Relaxed structures from a DFT study of the aqueous equilibrium [Al(H2O)6]³⁺ + C6H5O3⁻ ⇌ [Al(C6H5O3)(H2O)4]²⁺ + 2 H2O; ligand, in any protonation state: maltolate

They can include metastable forms and fragments. Learned potentials proposed many of the starting structures.

A dissolved species (1 Al, 6 C, 13 H and 7 O atoms, charge +2, singlet), relaxed in B3LYP-D4 in a continuum of water:
27
pbc="F F F"
Al 0.779 1.078 -0.755
C -0.699 -3.39 0.434
C -1.057 -2.037 0.924
O -1.995 -2.026 1.902
C -2.444 -0.904 2.463
C -1.991 0.329 2.09
C -1.011 0.39 1.073
O -0.48 1.469 0.604
C -0.541 -0.837 0.485
O 0.379 -0.691 -0.461
H 0.067 -3.317 -0.348
H -1.587 -3.897 0.023
H -0.313 -4.009 1.261
H -3.195 -1.093 3.23
H -2.378 1.23 2.567
O 2.255 1.037 0.518
O 2.069 0.735 -2.143
O 1.068 2.959 -0.96
O -0.567 1.229 -2.15
H 2.619 0.172 0.775
H 3.001 1.657 0.451
H 2.916 0.311 -1.922
H 1.783 0.382 -3.003
H 1.863 3.295 -1.408
H 0.858 3.57 -0.234
H -0.872 0.422 -2.599
H -0.526 1.935 -2.817

A dissolved species (1 Al, 6 C, 15 H and 8 O atoms, charge +2, singlet), relaxed in B3LYP-D4 in a continuum of water:
30
pbc="F F F"
Al -0.67 1.195 -0.811
C 1.782 -2.242 -0.85
C 1.433 -1.783 0.522
O 1.639 -2.713 1.484
C 1.367 -2.458 2.768
C 0.872 -1.261 3.173
C 0.615 -0.222 2.216
O 0.14 0.905 2.562
C 0.934 -0.535 0.831
O 0.775 0.378 -0.122
H 2.224 -1.419 -1.429
H 2.487 -3.083 -0.807
H 0.877 -2.577 -1.387
H 1.588 -3.305 3.418
H 0.661 -1.089 4.229
O -0.864 2.277 0.717
O -2.192 2.104 -1.615
O -1.93 -0.103 -0.103
O -0.525 0.172 -2.44
O 0.397 2.578 -1.653
H -0.448 1.783 1.536
H -1.728 2.643 0.961
H -3.027 1.634 -1.782
H -2.057 2.731 -2.346
H -2.579 0.158 0.573
H -2.365 -0.745 -0.689
H -0.027 -0.663 -2.449
H -1.255 0.094 -3.077
H 1.023 2.33 -2.355
H 0.853 3.214 -1.075

A dissolved species (1 Al, 6 C, 15 H and 8 O atoms, charge +2, singlet), relaxed in B3LYP-D4 in a continuum of water:
30
pbc="F F F"
Al -1.378 -0.711 0.527
C 0.755 2.694 -1.21
C 1.643 1.582 -0.784
O 2.914 1.672 -1.207
C 3.828 0.751 -0.903
C 3.51 -0.338 -0.149
C 2.182 -0.502 0.324
O 1.892 -1.554 1.036
C 1.22 0.515 0.002
O -0.022 0.496 0.443
H 1.322 3.443 -1.776
H 0.29 3.169 -0.332
H -0.063 2.306 -1.84
H 4.81 0.973 -1.319
H 4.27 -1.083 0.087
O -0.812 -1.625 -1.112
O -3.047 -1.733 0.604
O -2.399 0.483 -0.652
O -2.043 0.226 2.109
O -0.503 -1.996 1.465
H -1.253 -1.426 -1.954
H -0.684 -2.588 -1.077
H -2.975 -2.643 0.938
H -3.668 -1.756 -0.144
H -1.971 1.339 -0.825
H -3.344 0.66 -0.508
H -2.999 0.304 2.265
H -1.648 1.091 2.312
H -0.684 -2.039 2.414
H 0.856 -1.708 1.266

A dissolved species with 12 outer waters (1 Al, 6 C, 37 H and 19 O atoms, charge +2, singlet), relaxed in B3LYP-D4 in a continuum of water:
63
pbc="F F F"
Al -0.029 -0.045 -0.081
C -3.896 0.28 -3.105
C -2.661 1.089 -2.953
O -2.566 2.131 -3.813
C -1.527 2.965 -3.826
C -0.472 2.827 -2.971
C -0.508 1.758 -2.045
O 0.404 1.486 -1.178
C -1.648 0.884 -2.044
O -1.613 -0.089 -1.136
H -4.109 0.109 -4.171
H -3.782 -0.684 -2.595
H -4.759 0.808 -2.666
H -1.625 3.742 -4.584
H 0.367 3.523 -3.009
O -0.606 -1.575 0.884
O 0.868 -1.215 -1.34
O 1.583 0.148 0.87
O -0.814 1.141 1.209
H -1.382 -1.553 1.507
H 0.066 -2.214 1.251
H 1.6 -1.808 -1.013
H 0.243 -1.781 -1.865
H 1.591 -0.154 1.825
H 2.497 -0.056 0.52
H -0.844 0.873 2.165
H -1.662 1.632 1.007
O 4.937 1.726 -1.082
H 5.121 1.551 -2.017
H 4.097 2.253 -1.076
O -3.106 2.367 0.655
H -3.48 2.829 1.421
H -3.629 1.538 0.566
O 2.868 -2.694 -0.337
H 3.348 -3.335 -0.883
H 3.495 -1.951 -0.143
O 4.107 -0.423 0.338
H 4.358 -0.294 1.285
H 4.495 0.326 -0.184
O -3.895 -0.242 0.338
H -3.112 -0.3 -0.267
H -4.648 -0.591 -0.162
O 2.601 3.141 -0.947
H 2.526 3.571 -0.082
H 1.815 2.549 -1.006
O 1.311 -3.143 1.851
H 1.954 -3.129 1.1
H 1.141 -4.075 2.053
O -1.193 -2.433 -2.59
H -1.461 -3.274 -2.188
H -1.679 -1.744 -2.091
O -0.947 0.189 3.726
H -1.262 0.738 4.46
H -1.687 -0.42 3.495
O 1.613 -0.811 3.343
H 0.724 -0.511 3.641
H 1.498 -1.736 3.034
O -2.757 -1.433 2.479
H -3.336 -1.045 1.773
H -3.164 -2.272 2.741
O 4.334 -0.097 3.059
H 4.887 -0.714 3.563
H 3.41 -0.333 3.294
